Relaxed surfaces of Zr (P6/mmm)

Miller indices refer to the conventional cell with roughly a = 5.0 Å, c = 3.1 Å. A slab's termination, or an adsorbate's site, needn't be the most stable one. Unless it was free, the lattice is the bulk crystal's, which may come from another functional.

A (10-11) slab (Zr18), relaxed in r2SCAN+D4:
18
Lattice="5.0314 0 0 2.5157 5.3783 0 0 0 28.6229" pbc="T T F"
Zr 5.031 5.152 7.544
Zr 5.031 1.937 8.013
Zr 2.516 3.999 8.357
Zr 2.516 1.594 10.06
Zr 5.031 3.708 10.447
Zr 5.031 0.439 10.916
Zr 2.516 3.445 12.605
Zr 2.516 0.165 13.034
Zr 5.031 2.273 13.461
Zr 2.516 5.286 15.162
Zr 2.516 2.016 15.589
Zr 5.031 4.114 16.018
Zr 5.031 1.741 17.707
Zr 2.516 3.851 18.176
Zr 2.516 0.586 18.563
Zr 5.031 3.56 20.266
Zr 5.031 0.244 20.61
Zr 2.516 2.407 21.079

A (11-20) slab (Zr18), relaxed in r2SCAN+D4:
18
Lattice="3.1528 0 0 0 8.7147 0 0 0 27.5786" pbc="T T F"
Zr 1.576 2.916 7.532
Zr 1.576 5.799 7.532
Zr 0 0 7.679
Zr 0 4.357 9.904
Zr 1.576 1.452 9.993
Zr 1.576 7.263 9.993
Zr 1.576 2.922 12.533
Zr 1.576 5.793 12.533
Zr 0 0 12.585
Zr 1.576 1.436 15.045
Zr 0 4.357 14.993
Zr 1.576 7.279 15.045
Zr 1.576 2.905 17.585
Zr 1.576 5.809 17.585
Zr 0 0 17.674
Zr 0 4.357 19.9
Zr 1.576 1.442 20.046
Zr 1.576 7.273 20.046

A (20-21) slab (Zr27), relaxed in r2SCAN+D4:
27
Lattice="5.0314 0 0 2.5157 7.6647 0 0 0 29.9363" pbc="T T F"
Zr 2.516 7.595 7.6
Zr 5.031 5.2 8.002
Zr 2.516 2.899 8.055
Zr 5.031 2.308 9.378
Zr 2.516 0.157 9.525
Zr 2.516 5.658 9.813
Zr 5.031 4.849 11.136
Zr 2.516 2.686 11.402
Zr 5.031 0.572 11.691
Zr 5.031 7.441 12.882
Zr 2.516 5.323 13.164
Zr 5.031 3.174 13.474
Zr 2.516 2.359 14.672
Zr 5.031 0.233 14.968
Zr 5.031 5.772 15.264
Zr 2.516 4.957 16.463
Zr 5.031 2.808 16.772
Zr 2.516 0.69 17.054
Zr 2.516 7.559 18.245
Zr 5.031 5.446 18.535
Zr 2.516 3.282 18.8
Zr 5.031 2.473 20.123
Zr 2.516 0.31 20.412
Zr 2.516 5.824 20.559
Zr 2.516 2.932 21.934
Zr 5.031 5.232 21.881
Zr 5.031 0.537 22.336

A (0001) slab (Zr15), relaxed in r2SCAN+D4 with the first 6 atoms held:
15
Lattice="5.0314 0 0 -2.5157 4.3573 0 0 0 29.1876" pbc="T T F"
Zr 2.516 1.452 12.229
Zr 0 2.905 12.229
Zr 0 0 13.806
Zr 2.516 1.452 15.382
Zr 0 2.905 15.382
Zr 0 0 16.958
Zr 0 0 7.663
Zr 2.516 1.452 9.068
Zr 0 2.905 9.068
Zr 0 0 10.635
Zr 2.516 1.452 18.49
Zr 0 2.905 18.49
Zr 0 0 20.16
Zr 2.516 1.452 21.505
Zr 0 2.905 21.505

A (11-22) slab (Zr30), relaxed in r2SCAN+D4:
30
Lattice="5.9376 0 0 0 8.7147 0 0 0 27.0223" pbc="T T F"
Zr 2.986 1.399 7.579
Zr 2.986 7.316 7.579
Zr 0.083 0 7.69
Zr 0.848 2.851 8.821
Zr 0.848 5.863 8.821
Zr 3.803 4.357 8.879
Zr 1.667 0 10.18
Zr 4.661 1.464 10.209
Zr 4.661 7.25 10.209
Zr 2.513 2.911 11.506
Zr 5.491 4.357 11.457
Zr 2.513 5.804 11.506
Zr 3.354 0 12.868
Zr 0.385 1.454 12.871
Zr 0.385 7.261 12.871
Zr 4.18 2.904 14.152
Zr 1.211 4.357 14.155
Zr 4.18 5.811 14.152
Zr 2.052 1.446 15.516
Zr 2.052 7.268 15.516
Zr 5.011 0 15.565
Zr 5.841 2.893 16.813
Zr 2.897 4.357 16.842
Zr 5.841 5.822 16.813
Zr 0.761 0 18.143
Zr 3.716 1.506 18.202
Zr 3.716 7.209 18.202
Zr 4.482 4.357 19.333
Zr 1.579 2.958 19.443
Zr 1.579 5.756 19.443

A (11-21) slab (Zr48), relaxed in r2SCAN+D4:
48
Lattice="5.9376 0 0 0.9153 11.8399 0 0 0 30.7314" pbc="T T F"
Zr 5.855 0.052 7.827
Zr 2.979 1.031 8.546
Zr 5.11 3.026 8.529
Zr 3.37 6.975 8.561
Zr 5.593 8.951 8.559
Zr 2.604 9.942 9.43
Zr 2.242 4.058 9.496
Zr 5.121 5.142 10.412
Zr 0.879 1.212 10.49
Zr 1.298 7.152 10.473
Zr 5.575 11.083 10.511
Zr 3.798 2.332 11.432
Zr 4.266 8.207 11.352
Zr 0.838 3.374 12.413
Zr 2.983 5.355 12.392
Zr 1.287 9.294 12.437
Zr 3.423 11.248 12.443
Zr 5.483 0.49 13.422
Zr 5.938 6.412 13.387
Zr 2.508 1.57 14.382
Zr 4.64 3.539 14.39
Zr 2.967 7.494 14.392
Zr 5.092 9.452 14.392
Zr 1.666 4.615 15.36
Zr 2.14 10.516 15.371
Zr 0.382 1.722 16.349
Zr 4.651 5.68 16.339
Zr 0.839 7.638 16.339
Zr 5.104 11.593 16.341
Zr 3.345 2.801 17.309
Zr 3.805 8.719 17.344
Zr 0.383 3.884 18.288
Zr 2.519 5.838 18.295
Zr 0.823 9.777 18.34
Zr 2.968 11.758 18.318
Zr 5.031 0.96 19.3
Zr 5.478 6.924 19.38
Zr 2.011 2.08 20.242
Zr 4.169 4.048 20.221
Zr 2.508 7.98 20.258
Zr 4.623 9.99 20.32
Zr 1.564 11.074 21.235
Zr 1.202 5.19 21.301
Zr 3.718 0.266 22.202
Zr 5.849 2.261 22.186
Zr 4.151 6.181 22.172
Zr 6.374 8.157 22.17
Zr 2.973 3.239 22.904

A (10-10) slab (Zr12), relaxed in r2SCAN+D4 with the first 6 atoms held:
12
Lattice="3.1528 0 0 0 5.0314 0 0 0 30.9769" pbc="T T F"
Zr 1.576 0 11.857
Zr 1.576 2.516 13.31
Zr 0 0 14.762
Zr 1.576 2.516 16.215
Zr 1.576 0 17.667
Zr 0 2.516 19.12
Zr 1.576 2.516 7.639
Zr 1.576 0 8.937
Zr 0 2.516 10.305
Zr 1.576 0 20.586
Zr 1.576 2.516 22.125
Zr 0 0 23.263

A (21-31) slab (Zr30), relaxed in r2SCAN+D4:
30
Lattice="5.9376 0 0 1.2164 7.9747 0 0 0 28.6244" pbc="T T F"
Zr 4.126 7.154 7.64
Zr 1.75 2.156 7.988
Zr 6.306 5.315 8.059
Zr 4.659 1.507 8.898
Zr 3.374 4.552 9.16
Zr 2.022 7.541 9.476
Zr 6.376 3.658 10.395
Zr 5.046 6.699 10.632
Zr 2.567 1.759 10.927
Zr 2.044 5.918 11.896
Zr 5.465 0.969 12.124
Zr 4.181 4.029 12.358
Zr 2.509 0.176 13.356
Zr 1.214 3.227 13.585
Zr 5.845 6.252 13.849
Zr 4.2 2.412 14.776
Zr 2.893 5.437 15.04
Zr 0.382 0.513 15.269
Zr 5.864 4.634 16.267
Zr 4.58 7.695 16.5
Zr 2.063 2.746 16.729
Zr 1.54 6.905 17.697
Zr 4.999 1.965 17.993
Zr 3.669 5.005 18.229
Zr 2.085 1.122 19.148
Zr 0.733 4.111 19.464
Zr 5.385 7.157 19.726
Zr 3.738 3.348 20.566
Zr 2.357 6.508 20.637
Zr 5.919 1.509 20.985

A (10-12) slab (Zr30), relaxed in r2SCAN+D4 with the first 12 atoms held:
30
Lattice="5.0314 0 0 0 9.2675 0 0 0 29.3296" pbc="T T F"
Zr 0 5.413 11.947
Zr 2.516 4.047 12.441
Zr 2.516 7.315 12.935
Zr 2.516 1.316 13.429
Zr 0 9.217 13.924
Zr 0 3.218 14.418
Zr 0 6.486 14.912
Zr 2.516 5.12 15.406
Zr 2.516 8.388 15.9
Zr 2.516 2.388 16.394
Zr 0 1.022 16.888
Zr 0 4.29 17.382
Zr 2.516 8.541 7.772
Zr 0 7.327 8.122
Zr 0 1.121 8.586
Zr 0 4.387 9.002
Zr 2.516 2.996 9.491
Zr 2.516 6.235 9.914
Zr 2.516 0.287 10.548
Zr 0 8.178 11.007
Zr 0 2.206 11.42
Zr 0 7.55 17.833
Zr 2.516 6.196 18.36
Zr 2.516 0.18 18.86
Zr 2.516 3.464 19.401
Zr 0 2.077 19.841
Zr 0 5.37 20.288
Zr 0 8.571 20.766
Zr 2.516 7.277 21.292
Zr 2.516 1.133 21.611

A (30-31) slab (Zr60), relaxed in r2SCAN+D4:
60
Lattice="10.0629 0 0 2.5157 10.4138 0 0 0 28.1919" pbc="T T F"
Zr 2.52 10.175 7.895
Zr 2.514 5.227 8.234
Zr 7.542 5.224 8.223
Zr 4.974 7.998 8.193
Zr 10.115 7.977 8.171
Zr 10.057 2.791 8.956
Zr 5.033 2.982 8.995
Zr 2.537 0.722 9.336
Zr 7.532 0.694 9.323
Zr 7.557 7.784 9.627
Zr 2.501 7.76 9.717
Zr 5.042 5.73 10.137
Zr 10.047 5.695 10.11
Zr 2.518 3.695 10.708
Zr 7.543 3.67 10.71
Zr 5.031 0.298 10.754
Zr 10.069 0.312 10.848
Zr 5.075 8.638 11.4
Zr 10.018 8.621 11.396
Zr 5.022 3.115 12.157
Zr 10.07 3.132 12.152
Zr 2.518 6.503 12.226
Zr 7.547 6.521 12.167
Zr 2.532 1.017 12.761
Zr 7.532 1.019 12.762
Zr 7.546 9.415 13.39
Zr 5.032 5.969 13.473
Zr 10.058 5.978 13.48
Zr 2.52 9.388 13.453
Zr 2.504 3.904 14.109
Zr 7.559 3.904 14.083
Zr 5.031 1.839 14.718
Zr 10.068 1.83 14.712
Zr 10.059 8.833 14.739
Zr 5.033 8.807 14.802
Zr 2.531 6.789 15.43
Zr 7.531 6.791 15.431
Zr 2.516 1.287 16.025
Zr 7.545 1.305 15.966
Zr 5.041 4.693 16.035
Zr 10.056 4.676 16.04
Zr 2.561 9.6 16.795
Zr 7.504 9.584 16.792
Zr 10.057 7.495 17.344
Zr 5.032 7.51 17.438
Zr 2.52 4.138 17.482
Zr 7.545 4.113 17.484
Zr 5.021 2.078 18.055
Zr 10.079 2.113 18.082
Zr 7.562 0.047 18.475
Zr 2.505 0.024 18.565
Zr 2.531 7.114 18.869
Zr 7.526 7.086 18.856
Zr 5.03 4.826 19.197
Zr 10.069 5.017 19.236
Zr 2.521 2.584 19.969
Zr 7.549 2.581 19.958
Zr 7.605 10.224 19.999
Zr 12.526 10.245 20.021
Zr 10.058 8.047 20.297

A (21-30) slab (Zr27), relaxed in r2SCAN+D4:
27
Lattice="3.1528 0 0 0 13.3119 0 0 0 29.2733" pbc="T T F"
Zr 1.576 12.53 7.655
Zr 0 9.72 8.284
Zr 1.576 6.725 8.583
Zr 1.576 3.75 9.073
Zr 0 0.963 9.712
Zr 1.576 11.465 10.34
Zr 1.576 8.567 10.772
Zr 0 5.654 11.132
Zr 1.576 2.822 11.844
Zr 1.576 0.005 12.526
Zr 0 10.468 13.103
Zr 1.576 7.599 13.507
Zr 1.576 4.772 14.011
Zr 0 1.902 14.637
Zr 1.576 12.344 15.262
Zr 1.576 9.516 15.766
Zr 0 6.648 16.17
Zr 1.576 3.798 16.747
Zr 1.576 0.982 17.429
Zr 0 11.462 18.142
Zr 1.576 8.549 18.501
Zr 1.576 5.65 18.933
Zr 0 2.841 19.561
Zr 1.576 0.053 20.201
Zr 1.576 10.39 20.69
Zr 0 7.395 20.989
Zr 1.576 4.586 21.618
